Relaxed structures: amorphous SiO2/HfO2 with an oxide layer of 50% Li and 50% Te

Each slab has the added oxide between SiO2 below and HfO2 above. Learned potentials melted, quenched and relaxed it. DFT then relaxed only its middle, for up to 12 steps.

A slab (Hf24Li4O106Si24Te4), relaxed in r2SCAN:
162
Lattice="10.5 0 0 0 10.5 0 0 0 29" pbc="T T F"
O 4.412 6.795 5.335
O 7.144 5.593 5.436
O 6.762 8.245 5.475
O 9.366 8.758 5.484
O 7.743 0.365 5.669
O 1.712 7.989 5.665
O 9.973 4.476 5.918
O 1.966 5.513 5.871
Si 6.051 6.814 5.85
Si 2.872 6.86 6.056
Si 7.913 9.271 6.064
O 7.751 3.126 6.214
Si 8.308 4.665 6.24
O 5.55 1.588 6.345
Si 0.274 8.526 6.303
Si 7.18 1.645 6.544
Si 0.908 4.649 6.777
O 0.64 10.018 6.795
O 3.124 0.401 6.896
O 1.903 3.441 7.3
Si 4.538 0.977 7.463
O 5.881 6.712 7.462
O 10.245 7.582 7.503
O 8.402 5.485 7.637
O 3.268 7.054 7.634
O 7.734 9.245 7.713
Si 1.796 0.036 7.766
O 4.245 4.676 7.838
O 7.498 1.3 8.122
O 0.429 5.288 8.21
Si 4.544 6.226 8.22
Si 3.195 3.532 8.312
Si 9.655 6.299 8.288
O 5.365 10.351 8.313
O 4.045 2.17 8.421
O 1.057 1.199 8.66
Si 6.973 10.341 8.671
O 2.264 9.379 8.811
O 9.142 6.834 9.698
O 4.888 6.32 9.826
O 2.934 3.937 9.862
Si 0.653 1.307 10.215
O 7.193 10.213 10.234
Si 2.256 9.315 10.439
O 0.743 2.859 10.643
O 9.682 0.905 10.761
O 1.688 0.267 10.898
Te 5.726 4.871 10.862
O 1.352 8.085 11.022
O 3.752 9.213 11.019
Si 1.877 3.916 11.101
O 1.325 5.419 11.216
Si 8.515 6.812 11.19
O 7.477 5.551 11.277
O 7.625 8.088 11.584
Si 7.226 9.636 11.746
Si 0.919 6.8 11.939
O 9.809 6.776 12.147
Si 9.493 0.991 12.399
O 4.932 5.126 12.444
O 2.481 3.346 12.476
Si 4.212 9.637 12.537
O 5.82 9.861 12.475
O 8.296 10.408 12.701
O 8.992 2.446 12.915
O 3.382 0.422 13.02
O 0.367 0.66 13.153
O 1.658 6.812 13.389
O 3.958 8.361 13.514
Hf 2.028 1.754 13.711
Li 3.795 4.168 13.699
O 8.941 4.648 14.318
Si 9.375 3.116 14.39
Te 2.243 8.246 14.536
O 0.465 2.804 14.745
O 3.442 2.731 14.935
Li 8.075 0.295 15.031
O 9.019 7.35 15.016
Te 7.641 6.017 15.226
O 8.788 2.079 15.531
O 4.573 0.483 15.585
O 1.983 0.874 15.721
O 3.17 7.278 15.841
O 9.738 9.897 15.797
O 0.808 7.764 15.968
Si 3.486 1.585 16.091
Si 9.772 8.299 16.144
Te 5.251 9.331 16.294
Hf 10.482 1.274 16.38
O 6.913 10.431 16.421
O 6.933 7.383 16.482
O 7.961 4.883 16.681
O 3.665 9.308 17.544
O 3.709 1.949 17.619
Hf 2.129 7.616 17.703
O 9.341 7.943 17.663
O 0.936 2.281 17.829
O 1.21 5.836 18.106
O 1.148 9.282 18.137
O 9.264 0.952 18.19
O 6.45 2.315 18.246
O 5.913 5.76 18.227
O 5.955 9.177 18.177
Li 2.061 3.935 18.322
Li 2.342 0.358 18.374
Hf 7.309 0.41 18.353
Hf 7.28 4.211 18.483
Hf 7.329 7.503 18.471
O 9.06 3.655 19.168
O 8.367 6.008 19.254
O 3.455 7.371 19.319
O 3.648 3.989 19.376
O 8.182 9.291 19.354
Hf 4.677 2.202 19.491
Hf 10.396 2.226 19.527
Hf 10.319 5.571 19.541
Hf 10.183 9.209 19.518
Hf 4.623 5.683 19.709
Hf 4.517 9.236 19.66
O 3.573 0.475 19.794
O 6.077 0.459 20.041
O 0.614 0.417 20.138
O 0.911 3.926 20.109
O 0.5 7.45 20.094
O 5.974 7.519 20.14
O 6.071 4.007 20.159
O 10.08 2.201 21.737
O 10.079 5.699 21.737
O 10.079 9.2 21.737
O 4.826 2.202 21.761
O 4.825 5.701 21.76
O 4.825 9.201 21.761
O 2.108 2.194 21.946
O 7.353 2.203 21.945
O 2.107 5.696 21.944
O 7.352 5.701 21.945
O 2.108 9.196 21.947
O 7.35 9.202 21.947
Hf 0.994 0.445 22.225
Hf 6.238 0.452 22.242
Hf 0.993 3.945 22.222
Hf 6.238 3.951 22.243
Hf 0.993 7.446 22.222
Hf 6.238 7.45 22.242
Hf 3.573 2.195 23.344
Hf 8.83 2.2 23.325
Hf 3.572 5.695 23.342
Hf 8.83 5.699 23.324
Hf 3.573 9.195 23.344
Hf 8.829 9.2 23.325
O 4.868 0.449 23.717
O 10.121 0.45 23.692
O 4.869 3.949 23.718
O 10.124 3.947 23.693
O 4.869 7.447 23.717
O 10.123 7.45 23.692
O 2.425 0.445 23.765
O 7.682 0.453 23.76
O 2.425 3.945 23.76
O 7.684 3.952 23.761
O 2.425 7.445 23.76
O 7.683 7.45 23.759

A slab (Hf24Li4O106Si24Te4), relaxed in r2SCAN:
162
Lattice="10.5 0 0 0 10.5 0 0 0 29" pbc="T T F"
O 4.008 6.889 5.384
O 0.987 2.714 5.521
O 1.86 5.415 5.51
O 1.375 8.033 5.567
O 0.278 0.039 5.714
O 5.607 4.732 5.754
O 6.736 7.254 5.768
O 9.162 8.438 5.921
Si 2.464 6.873 5.98
O 5.872 1.86 6.105
Si 0.933 4.253 6.143
Si 5.41 6.345 6.078
O 9.908 4.815 6.249
Si 0.179 8.973 6.22
Si 1.073 1.298 6.373
O 6.916 9.828 6.367
O 2.594 0.757 6.594
Si 6.163 3.413 6.571
O 7.766 3.491 6.59
Si 7.649 8.38 6.559
Si 6.219 0.589 7.102
Si 8.824 4.387 7.389
O 2.664 7.051 7.6
O 1.383 4.031 7.673
O 5.21 6.527 7.676
O 4.829 0.07 7.798
O 0.377 8.959 7.819
O 0.527 1.597 7.903
Si 3.307 0.58 8.049
O 5.564 3.476 8.072
O 8.032 5.595 8.069
O 7.292 1.156 8.214
O 7.77 8.082 8.169
Si 3.836 6.4 8.527
O 9.531 3.603 8.629
O 3.46 4.846 8.65
O 3.392 2.081 8.672
Si 0.557 3.048 8.651
Si 4.21 3.451 8.935
Si 8.269 6.837 9.03
O 2.446 10.055 9.012
Si 0.694 9.813 9.147
O 9.715 0.124 9.406
O 9.829 6.938 9.385
Si 8.108 0.558 9.536
O 3.996 6.987 10.025
O 1.004 2.947 10.206
O 7.285 9.819 10.232
O 7.401 6.599 10.328
O 4.766 3.487 10.489
O 1.563 6.389 10.527
O 0.758 8.889 10.473
O 7.983 1.791 10.613
Si 0.277 7.35 10.615
Si 2.994 6.533 11.243
Si 0.505 3.114 11.76
Si 4.754 4.378 11.831
Si 6.866 9.662 11.822
O 3.297 5.072 11.885
Si 7.103 6.561 11.892
O 10.332 4.539 12.011
O 5.763 5.645 11.999
O 10.058 7.17 12.021
Si 8.4 1.569 12.166
O 9.988 1.907 12.192
O 5.456 10.111 12.34
O 7.026 8.096 12.38
O 3.05 7.543 12.483
O 8.074 0.046 12.58
O 1.731 2.78 12.81
O 8.151 5.711 12.787
Si 9.807 5.821 12.931
Te 2.899 9.403 12.991
O 7.711 2.603 13.22
O 5.106 3.458 13.157
O 1.346 9.227 13.959
Li 5.833 9.375 14.133
Te 6.676 3.825 14.218
Te 1.279 1.684 14.353
O 10.362 5.932 14.371
O 3.076 1.158 14.531
O 3.994 9.075 14.481
Li 0.829 7.43 14.932
Te 3.35 5.11 15.498
O 1.291 3.028 15.598
O 6.28 2.773 15.661
O 5.035 5.996 15.798
O 2.347 6.585 15.919
O 5.881 9.999 15.885
Hf 3.986 0.072 16.039
Li 3.888 7.78 15.982
O 2.995 9.121 17.044
O 3.129 4.185 17.162
O 2.562 1.11 17.383
O 7.709 8.098 17.411
O 0.049 1.114 17.533
O 0.179 8.292 17.512
O 7.673 1.015 17.573
O 5.049 1.102 17.574
O 0.296 4.566 17.617
O 5.183 8.083 17.612
Hf 1.325 2.873 17.75
Hf 6.369 6.482 17.713
Hf 6.452 2.646 17.805
O 5.716 4.551 17.827
Li 1.236 6.378 17.764
Hf 6.605 9.77 17.807
Hf 1.256 9.943 17.925
O 8.125 6.061 18.654
O 8.132 3.087 18.829
O 2.93 6.39 18.88
Hf 9.251 8.028 18.905
Hf 9.15 1.101 19.026
Hf 4.016 4.679 19.057
Hf 9.496 4.656 19.096
Hf 3.844 8.18 19.105
Hf 3.803 1.15 19.18
O 2.769 2.958 19.256
O 8.129 9.773 19.251
O 2.672 9.875 19.437
O 5.318 2.714 19.54
O 0.091 2.781 19.523
O 5.387 6.425 19.531
O 5.292 9.878 19.5
O 0 6.429 19.584
O 0.057 9.926 19.551
O 4.157 1.111 21.198
O 9.407 1.114 21.187
O 4.157 4.61 21.198
O 9.411 4.616 21.184
O 4.153 8.118 21.199
O 9.407 8.125 21.184
O 1.439 1.115 21.39
O 6.685 1.112 21.392
O 1.439 4.612 21.386
O 6.685 4.615 21.384
O 1.436 8.117 21.391
O 6.683 8.115 21.385
Hf 0.324 2.863 21.669
Hf 5.572 2.863 21.678
Hf 0.326 6.364 21.667
Hf 5.57 6.364 21.679
Hf 0.322 9.867 21.672
Hf 5.568 9.864 21.681
Hf 2.908 1.112 22.784
Hf 8.162 1.113 22.774
Hf 2.908 4.61 22.782
Hf 8.161 4.615 22.769
Hf 2.906 8.114 22.785
Hf 8.16 8.115 22.77
O 9.455 2.866 23.14
O 9.458 6.367 23.137
O 9.456 9.867 23.147
O 1.76 2.864 23.205
O 4.205 2.86 23.154
O 7.016 2.868 23.2
O 1.763 6.361 23.2
O 4.205 6.362 23.154
O 7.017 6.366 23.198
O 1.761 9.865 23.205
O 4.204 9.863 23.16
O 7.015 9.862 23.203

A slab (Hf24Li4O106Si24Te4), relaxed in r2SCAN:
162
Lattice="10.5 0 0 0 10.5 0 0 0 29" pbc="T T F"
O 7.545 0.778 5.292
O 10.329 0.141 5.408
O 1.851 8.677 5.52
O 4.796 1.503 5.636
O 2.401 5.958 5.738
O 2.276 0.732 5.786
O 6.737 3.185 5.804
Si 8.825 0.057 6.021
Si 6.364 1.635 6.049
O 4.416 7.71 6.021
O 8.548 8.969 6.016
Si 1.202 10.078 6.114
O 6.147 5.694 6.216
Si 2.773 7.508 6.174
O 2.776 3.269 6.296
Si 3.366 1.736 6.403
Si 2.027 4.667 6.706
O 0.393 4.509 6.752
Si 6.69 4.343 6.917
O 9.346 6.672 6.957
Si 5.548 6.995 6.978
Si 8.456 7.984 7.282
O 8.212 4.478 7.459
O 6.854 7.806 7.49
O 8.913 0.657 7.553
O 6.475 1.238 7.632
Si 9.656 5.201 7.568
O 0.888 9.844 7.704
O 2.497 7.604 7.773
O 3.584 1.217 7.919
O 5.593 3.934 8.059
O 2.55 5.073 8.194
O 4.798 6.534 8.338
Si 7.773 1.135 8.615
O 9.142 8.653 8.586
Si 3.217 6.475 8.684
Si 0.05 9.358 9.006
O 10.115 5.268 9.115
O 8.326 2.463 9.313
Si 3.85 1.084 9.482
Li 6.081 9.268 9.492
Si 5.354 3.739 9.681
O 7.4 0.089 9.814
O 10.488 0.272 9.902
O 4.948 2.183 9.916
O 0.665 8.191 9.939
O 2.394 1.251 10.053
O 0.571 3.016 10.139
O 4.411 10.14 10.07
O 2.842 6.87 10.169
O 6.731 4.079 10.429
Si 10.454 4.484 10.487
O 4.266 4.626 10.479
Si 0.9 1.464 10.572
Si 7.963 3.116 10.782
Si 1.418 7.147 10.919
O 0.756 5.676 11.234
O 9.117 4.106 11.325
Si 7.596 0.234 11.551
O 7.674 1.881 11.76
Si 4.535 10.004 11.77
O 6.085 10.293 12.027
Si 4.011 4.534 12.133
O 1.081 1.439 12.184
O 4.237 8.483 12.197
O 8.684 9.887 12.234
O 3.017 3.259 12.313
O 1.724 7.858 12.329
O 3.608 0.626 12.423
O 3.32 5.916 12.596
Si 2.543 1.801 12.871
O 5.415 4.281 12.894
Si 3.18 7.495 13.003
O 2.399 1.773 14.441
O 5.086 6.326 14.372
O 3.169 7.894 14.563
Te 6.011 4.662 14.786
Te 9.201 7.132 14.918
Te 7.749 10.363 15.205
O 4.95 3.251 15.325
O 0.12 8.176 15.324
O 7.732 8.43 15.336
Li 0.771 0.583 15.449
Te 4.518 7.326 15.961
Hf 3.256 2.447 16.21
O 9.29 0.158 16.272
O 6.348 0.252 16.346
O 9.089 6.002 16.378
O 2.442 4.107 16.524
O 5.675 5.727 16.588
Li 1.302 7.858 16.707
O 1.878 1.036 16.824
O 3.014 6.754 16.925
O 4.232 1.642 17.881
O 7.627 4.025 17.852
O 0.57 3.852 18.146
O 0.884 9.16 18.131
O 7.531 9.14 18.183
Hf 9.333 4.958 18.308
Hf 2.271 5.175 18.253
O 4.094 9.546 18.317
O 4.219 4.405 18.433
Hf 9.291 10.337 18.353
Hf 2.345 0.225 18.534
Hf 5.98 0.278 18.506
O 0.417 6.405 18.531
Hf 6.173 5.143 18.596
O 7.882 1.096 18.757
O 0.198 1.015 19.125
O 8.029 6.227 19.213
O 5.626 7.032 19.217
O 2.642 6.875 19.596
Hf 0.838 7.958 19.732
Hf 4.215 2.834 19.77
Hf 7.46 8.021 19.784
Hf 4.111 8.2 19.815
O 2.511 1.667 19.899
Hf 0.682 2.812 19.854
O 5.654 1.507 19.99
Li 7.369 2.502 20.066
O 9.406 8.969 20.06
O 9.522 4.027 20.201
O 2.294 4.163 20.172
O 5.884 4.14 20.301
O 2.342 9.354 20.291
O 5.902 9.371 20.259
O 0.635 2.909 21.921
O 4.136 2.909 21.919
O 7.638 2.911 21.917
O 0.628 8.16 21.914
O 4.137 8.159 21.914
O 7.647 8.161 21.914
O 0.635 0.188 22.108
O 4.136 0.184 22.11
O 7.638 0.187 22.105
O 0.633 5.435 22.11
O 4.134 5.434 22.111
O 7.635 5.437 22.106
Hf 2.382 4.32 22.404
Hf 5.886 4.321 22.401
Hf 9.383 4.318 22.401
Hf 2.383 9.573 22.397
Hf 5.888 9.572 22.395
Hf 9.386 9.568 22.399
Hf 0.635 1.653 23.503
Hf 4.136 1.656 23.5
Hf 7.638 1.654 23.499
Hf 0.632 6.907 23.498
Hf 4.135 6.906 23.497
Hf 7.637 6.906 23.497
O 2.385 0.507 23.924
O 5.887 0.507 23.923
O 9.385 0.503 23.926
O 2.385 2.949 23.876
O 5.887 2.948 23.872
O 9.381 2.946 23.875
O 2.384 5.76 23.926
O 5.886 5.759 23.924
O 9.383 5.755 23.926
O 2.381 8.2 23.865
O 5.888 8.199 23.865
O 9.386 8.198 23.877

A slab (Hf24Li4O106Si24Te4), relaxed in r2SCAN:
162
Lattice="10.5 0 0 0 10.5 0 0 0 29" pbc="T T F"
O 3.939 5.173 5.522
O 6.318 6.711 5.499
O 8.316 8.392 5.678
O 9.181 1.003 5.819
O 1.421 1.264 5.753
O 1.202 4.577 5.817
O 3.978 0.631 5.954
O 8.992 4.563 6.016
O 10.44 6.802 6.025
O 5.67 9.144 5.986
O 0.269 9.429 5.954
O 6.534 1.057 6.178
Si 5.37 5.598 6.191
Si 0.126 0.5 6.336
O 6.305 4.277 6.347
Si 6.825 8.054 6.26
Si 2.709 4.539 6.41
Si 9.786 8.22 6.384
Si 10.389 5.257 6.498
Si 5.329 0.082 6.628
Si 2.78 1.459 6.622
O 3.137 3.019 6.707
Si 7.97 1.132 6.901
Si 7.769 4.099 7.005
O 8.038 2.604 7.536
O 4.993 6.322 7.591
O 2.613 5.385 7.794
O 0.086 0.824 7.949
O 7.034 8.044 7.889
O 9.595 8.329 7.999
O 8.042 10.459 8.012
O 2.591 0.856 8.123
O 10.423 5.112 8.133
O 5.168 0.045 8.251
O 7.86 4.992 8.355
Si 3.793 6.082 8.634
Si 8.206 8.943 8.578
Si 1.27 0.757 9.05
Si 9.235 4.966 9.225
O 3.096 7.464 9.157
O 5.315 2.502 9.607
Si 5.027 0.862 9.722
O 4.395 5.096 9.749
O 1.488 9.716 9.696
O 9.391 3.534 10.034
O 1.262 1.972 10.085
O 8.444 8.979 10.163
Si 2.44 8.473 10.274
O 3.551 0.86 10.441
Li 10.013 7.662 10.421
Si 4.763 3.743 10.548
O 9.34 5.803 10.638
O 5.919 0.106 10.831
Si 2.53 1.917 11.144
O 1.281 7.591 11.095
O 3.384 3.287 11.279
O 3.639 8.806 11.266
Si 9.554 4.295 11.452
O 5.903 4.175 11.634
Si 8.322 9.039 11.827
O 6.902 8.412 12.178
O 9.576 8.136 12.255
O 0.405 4.253 12.369
Hf 5.137 9.475 12.362
O 1.802 1.497 12.489
O 8.537 10.496 12.577
O 8.636 3.708 12.679
Te 0.938 7.543 13.01
O 2.676 6.693 13.058
O 3.963 0.348 13.284
O 1.491 9.327 13.363
Te 6.181 4.303 13.551
Si 10.018 3.714 13.704
O 7.198 5.776 13.692
Li 6.77 7.516 13.815
O 4.874 7.886 13.847
O 4.521 5.144 13.952
Te 2.306 0.443 14.116
Si 3.867 6.649 14.153
O 6.29 10.097 14.198
Te 7.821 0.647 14.268
O 10.23 2.38 14.479
O 9.949 5.037 14.659
Li 4.841 9.107 15.422
O 3.314 6.765 15.647
O 3.195 10.06 15.622
O 8.653 10.144 15.59
Li 0.435 1.736 16.01
O 7.863 4.005 16.05
Si 9.053 5.111 15.997
O 8.672 6.604 16.394
O 1.9 1.629 17.312
O 9.899 4.544 17.302
O 7.208 1.404 17.359
O 2.022 4.944 17.449
O 4.615 8.672 17.372
O 9.754 1.465 17.457
O 4.412 1.562 17.495
O 4.535 4.875 17.477
O 2.071 8.451 17.535
Hf 3.165 6.695 17.618
O 9.714 8.504 17.612
Hf 3.142 10.271 17.621
Hf 8.415 3.008 17.744
O 7.371 8.418 17.797
Hf 8.44 10.236 17.755
Hf 3.166 3.253 17.874
Si 8.508 7.196 17.931
O 7.264 6.152 18.532
Hf 5.792 1.501 18.934
Hf 0.584 4.957 18.95
Hf 0.585 1.499 19.008
O 6.894 3.302 19.021
Hf 5.766 5.012 19.013
Hf 0.661 8.486 18.983
Hf 5.719 8.632 18.984
O 1.697 10.306 19.145
O 1.67 6.677 19.221
O 9.571 6.736 19.244
O 6.925 10.317 19.225
O 1.711 3.247 19.309
O 9.642 3.224 19.448
O 4.541 6.805 19.356
O 4.405 10.251 19.413
O 9.659 10.325 19.445
O 4.396 3.237 19.492
O 0.296 1.502 21.099
O 5.546 1.503 21.101
O 0.297 5.012 21.097
O 5.547 5.008 21.101
O 0.298 8.509 21.098
O 5.547 8.509 21.1
O 3.019 1.512 21.294
O 8.268 1.513 21.294
O 3.019 5.012 21.295
O 8.268 5.012 21.293
O 3.019 8.511 21.294
O 8.271 8.51 21.294
Hf 4.133 3.262 21.587
Hf 9.382 3.263 21.583
Hf 4.134 6.763 21.584
Hf 9.385 6.762 21.581
Hf 4.135 10.261 21.584
Hf 9.385 10.262 21.582
Hf 1.549 1.509 22.683
Hf 6.799 1.509 22.685
Hf 1.548 5.011 22.683
Hf 6.799 5.011 22.685
Hf 1.548 8.51 22.683
Hf 6.801 8.51 22.684
O 0.256 3.263 23.053
O 2.696 3.261 23.111
O 5.506 3.261 23.058
O 7.947 3.263 23.11
O 0.255 6.763 23.055
O 2.696 6.761 23.108
O 5.506 6.765 23.056
O 7.948 6.759 23.109
O 0.255 10.261 23.055
O 2.696 10.261 23.107
O 5.506 10.262 23.056
O 7.947 10.26 23.107

A slab (Hf24Li4O106Si24Te4), relaxed in r2SCAN:
162
Lattice="10.5 0 0 0 10.5 0 0 0 29" pbc="T T F"
O 1.486 5.811 5.27
O 2.027 2.975 5.526
O 1.448 0.438 5.563
O 0.643 8.482 5.626
O 9.312 0.175 5.944
O 3.98 1.221 5.941
O 10.128 4.132 6.022
Si 1.259 4.335 5.983
O 6.756 0.891 6.106
Si 1.515 7.2 6.179
O 5.111 9.277 6.187
Si 0.287 9.986 6.185
Si 2.407 1.551 6.259
O 3.102 7.544 6.392
Si 5.26 0.381 6.512
Si 8.188 0.898 6.918
Si 4.492 8.036 7.07
O 8.543 2.497 7.245
O 7.865 5.227 7.199
Si 9.067 4.085 7.278
O 5.612 6.841 7.266
O 1.867 4.511 7.486
O 0.76 6.857 7.585
O 0.387 9.993 7.809
O 2.063 1.444 7.89
O 5.217 0.581 8.112
Si 6.961 6.324 8.065
O 8.077 10.421 8.264
Si 0.943 5.465 8.406
O 10.018 4.666 8.529
O 7.754 7.709 8.497
O 4.125 8.691 8.527
Si 0.948 0.635 8.81
O 10.342 1.746 9.205
Si 7.732 9.173 9.236
Si 4.861 9.972 9.22
O 6.741 5.509 9.473
O 6.239 9.384 9.82
O 1.435 5.697 9.899
O 8.301 3.317 10.075
O 1.525 10.482 10.145
Si 9.688 2.54 10.465
O 8.683 9.353 10.528
O 4.065 10.369 10.547
Si 7.194 4.422 10.636
O 3.091 4.065 10.927
O 5.77 3.623 10.956
O 0.36 3.53 11.091
Si 1.576 4.661 11.152
Si 2.657 0.113 11.279
O 9.222 1.34 11.486
Si 4.475 4.156 11.767
O 2.74 1.55 11.948
Si 8.917 10.278 11.85
O 7.803 5.026 11.991
O 4.888 5.691 12.193
O 1.652 5.58 12.467
Te 4.559 7.513 12.464
O 2.34 9.543 12.466
O 10.241 9.653 12.483
O 7.707 10.158 12.94
O 6.29 7.981 13.018
O 4.218 3.327 13.146
Si 3.095 2.161 13.416
Te 8.518 3.609 13.472
Si 1.007 9.562 13.452
O 1.676 2.787 13.885
O 9.927 4.765 13.857
Si 6.921 9.183 14.003
Hf 0.867 6.12 14.217
O 3.873 7.363 14.15
O 0.925 8.132 14.171
O 3.673 1.086 14.435
O 0.961 0.3 14.492
O 9.6 2.211 14.566
Si 0.647 1.907 14.837
O 5.736 9.886 14.823
O 7.452 4.221 14.873
O 7.873 8.454 15.086
O 9.786 6.568 15.584
O 2.05 5.934 15.761
Te 5.465 3.451 15.977
Li 8.633 5.071 15.986
O 4.79 5.195 15.989
Hf 4.322 0.117 16.079
Hf 3.79 6.951 16.15
Te 9.584 8.336 16.15
O 1.151 2.267 16.311
O 3.167 8.94 16.363
O 4.112 2.27 16.813
Li 0.226 5.614 17.074
O 5.453 7.695 17.548
O 5.761 0.099 17.595
O 9.172 4.465 17.634
O 8.466 7.669 17.63
O 0.466 7.835 17.596
O 6.241 3.667 17.675
O 8.425 0.11 17.939
O 3.26 0.315 17.992
Hf 2.146 2.107 17.992
O 0.825 0.324 18.142
O 2.981 6.894 18.116
O 2.972 4.139 18.177
Hf 7.039 9.126 18.167
Hf 1.966 9.16 18.316
Li 7.333 1.876 18.38
Li 7.375 5.299 18.409
Si 2.362 5.504 18.796
O 0.78 5.613 19.058
O 0.768 2.704 19.245
Hf 9.761 0.305 19.404
Hf 9.733 3.895 19.391
Hf 9.824 7.426 19.429
Hf 4.719 0.401 19.485
Hf 4.849 3.702 19.456
O 5.75 5.547 19.476
Hf 4.749 7.287 19.457
O 5.892 2.015 19.649
O 8.72 2.112 19.844
O 0.581 8.983 19.831
O 3.333 9.014 19.849
O 5.881 9.071 19.769
O 3.394 2.085 19.876
O 8.53 9.016 19.883
O 8.709 5.723 19.954
O 3.319 5.628 20.081
O 4.529 0.345 21.597
O 9.775 0.354 21.585
O 4.532 3.848 21.595
O 9.777 3.852 21.589
O 4.533 7.34 21.6
O 9.78 7.349 21.59
O 2.002 0.34 21.781
O 7.248 0.355 21.789
O 2.002 3.84 21.783
O 7.25 3.857 21.794
O 2.006 7.339 21.788
O 7.25 7.352 21.792
Hf 3.118 2.092 22.075
Hf 8.364 2.104 22.074
Hf 3.12 5.588 22.078
Hf 8.366 5.603 22.078
Hf 3.118 9.091 22.079
Hf 8.363 9.104 22.072
Hf 0.528 0.342 23.169
Hf 5.78 0.35 23.183
Hf 0.529 3.84 23.172
Hf 5.779 3.85 23.185
Hf 0.53 7.341 23.174
Hf 5.781 7.347 23.187
O 9.736 2.1 23.545
O 9.733 9.104 23.543
O 1.677 2.089 23.596
O 4.485 2.099 23.552
O 6.928 2.101 23.605
O 1.675 5.587 23.597
O 4.482 5.592 23.56
O 6.928 5.604 23.611
O 9.734 5.598 23.551
O 1.673 9.09 23.597
O 4.482 9.097 23.558
O 6.925 9.101 23.602

A slab (Hf24Li4O106Si24Te4), relaxed in r2SCAN:
162
Lattice="10.5 0 0 0 10.5 0 0 0 29" pbc="T T F"
O 3.78 10.468 5.274
O 1.109 0.936 5.353
O 6.567 9.819 5.533
O 9.047 0.356 5.563
O 8.426 7.992 5.691
Si 2.573 0.771 6.033
Si 8.095 9.594 6.065
Si 10.237 1.318 6.187
O 10.096 2.97 6.198
O 6.473 6.124 6.189
Si 5.128 10.182 6.198
O 3.135 2.263 6.372
O 8.878 5.301 6.437
Si 7.968 6.648 6.547
O 5.051 3.951 6.717
O 5.435 1.147 6.88
O 4.681 8.892 7.083
Si 4.541 2.48 7.168
Si 9.962 4.317 7.16
Si 5.628 5.337 7.34
O 0.673 5.413 7.439
O 2.347 10.496 7.469
O 10.433 0.871 7.742
O 8.275 9.634 7.677
O 4.578 6.407 7.948
O 2.32 7.533 7.858
O 7.896 7.128 8.116
Si 3.906 7.888 8.097
Si 0.96 6.769 8.333
O 10.276 7.886 8.321
O 6.603 4.826 8.539
Si 1.273 0.52 8.573
O 9.624 3.639 8.607
Si 8.754 8.41 8.629
O 4.354 2.448 8.774
O 1.898 1.805 9.332
Li 3.188 5.543 9.418
O 3.958 8.784 9.398
O 1.011 9.852 9.691
O 1.423 6.197 9.752
Si 3.224 2.511 9.951
O 8.185 8.668 10.119
Si 6.775 4.714 10.167
Si 9.523 3.663 10.264
O 7.892 3.543 10.438
O 2.928 4.008 10.412
Li 6.181 2.221 10.746
O 5.437 4.147 10.835
O 3.829 6.714 10.876
Si 3.99 8.316 10.939
O 10.155 2.347 10.964
O 10.075 5.049 10.99
O 7.271 6.008 10.986
O 3.92 1.644 11.145
Si 1.101 9.294 11.244
Si 0.817 6.138 11.268
O 5.51 8.681 11.326
Si 7.129 8.889 11.375
O 0.439 7.767 11.46
O 2.697 9.066 11.629
O 7.267 10.469 11.614
Hf 3.999 5.042 12.031
O 0.302 10.449 12.091
Si 10.183 1.482 12.39
O 1.842 5.548 12.363
Si 7.076 6.332 12.612
O 7.548 7.906 12.604
Si 4.344 1.93 12.715
O 5.998 1.941 12.655
Si 7.194 0.813 13.021
O 8.66 1.528 12.967
O 5.554 5.938 12.971
O 3.735 3.363 13.147
Li 1.531 3.846 13.44
O 0.546 2.22 13.504
O 3.819 0.674 13.553
O 8.119 5.559 13.617
O 6.861 0.059 14.331
Te 9.81 6.175 14.42
O 0.083 4.542 14.901
Te 2.926 0.232 15.191
O 4.014 8.522 15.434
O 2.145 1.921 15.571
Hf 0.181 2.406 15.69
O 9.19 6.986 15.93
Li 6.853 9.562 15.897
Te 6.897 2.196 16.14
O 4.398 0.736 16.223
O 10.053 0.703 16.226
O 8.562 3.184 16.272
O 7.443 0.578 16.812
Te 3.892 7.979 17.197
O 0.578 2.893 17.64
O 2.743 9.507 17.631
O 7.925 8.86 17.713
O 6.041 2.431 17.842
O 7.881 5.58 17.873
O 5.249 9.184 17.902
Hf 9.167 0.095 17.976
O 4.835 5.141 18.045
O 0.035 5.662 17.987
O 10.491 8.97 17.951
Hf 9.158 7.275 18.125
Hf 4.134 0.588 18.289
O 3.443 2.522 18.29
Hf 9.201 4 18.295
O 8.764 2.055 18.58
Si 4.07 3.957 18.82
O 2.42 7.438 19.119
Hf 1.433 2.307 19.382
Hf 6.479 5.615 19.399
Hf 1.367 9.218 19.366
O 2.552 0.506 19.534
O 2.621 4.322 19.514
Hf 1.288 5.864 19.518
Hf 6.66 8.928 19.453
Hf 7.039 2.002 19.621
O 7.839 0.086 19.675
O 0.106 0.509 19.663
O 7.82 7.277 19.687
O 7.748 3.967 19.776
O 5.355 0.513 19.858
O 0.061 3.887 19.947
O 5.325 7.343 19.932
O 5.194 3.744 19.996
O 10.467 7.435 19.951
O 1.173 2.154 21.576
O 6.426 2.154 21.581
O 1.177 5.65 21.574
O 6.426 5.656 21.582
O 1.176 9.151 21.576
O 6.429 9.151 21.58
O 3.901 2.157 21.778
O 9.147 2.155 21.769
O 3.899 5.658 21.776
O 9.149 5.658 21.769
O 3.898 9.158 21.777
O 9.151 9.155 21.77
Hf 5.015 0.407 22.069
Hf 10.264 0.407 22.057
Hf 5.015 3.908 22.066
Hf 10.263 3.906 22.055
Hf 5.013 7.409 22.068
Hf 10.265 7.406 22.056
Hf 2.428 2.155 23.162
Hf 7.681 2.154 23.163
Hf 2.427 5.654 23.162
Hf 7.682 5.656 23.163
Hf 2.426 9.155 23.163
Hf 7.683 9.152 23.163
O 1.135 0.405 23.531
O 6.389 0.405 23.538
O 1.134 3.906 23.53
O 6.387 3.908 23.538
O 1.133 7.406 23.531
O 6.387 7.41 23.538
O 3.574 0.407 23.593
O 8.83 0.405 23.585
O 3.575 3.906 23.59
O 8.828 3.906 23.582
O 3.573 7.406 23.591
O 8.83 7.404 23.586
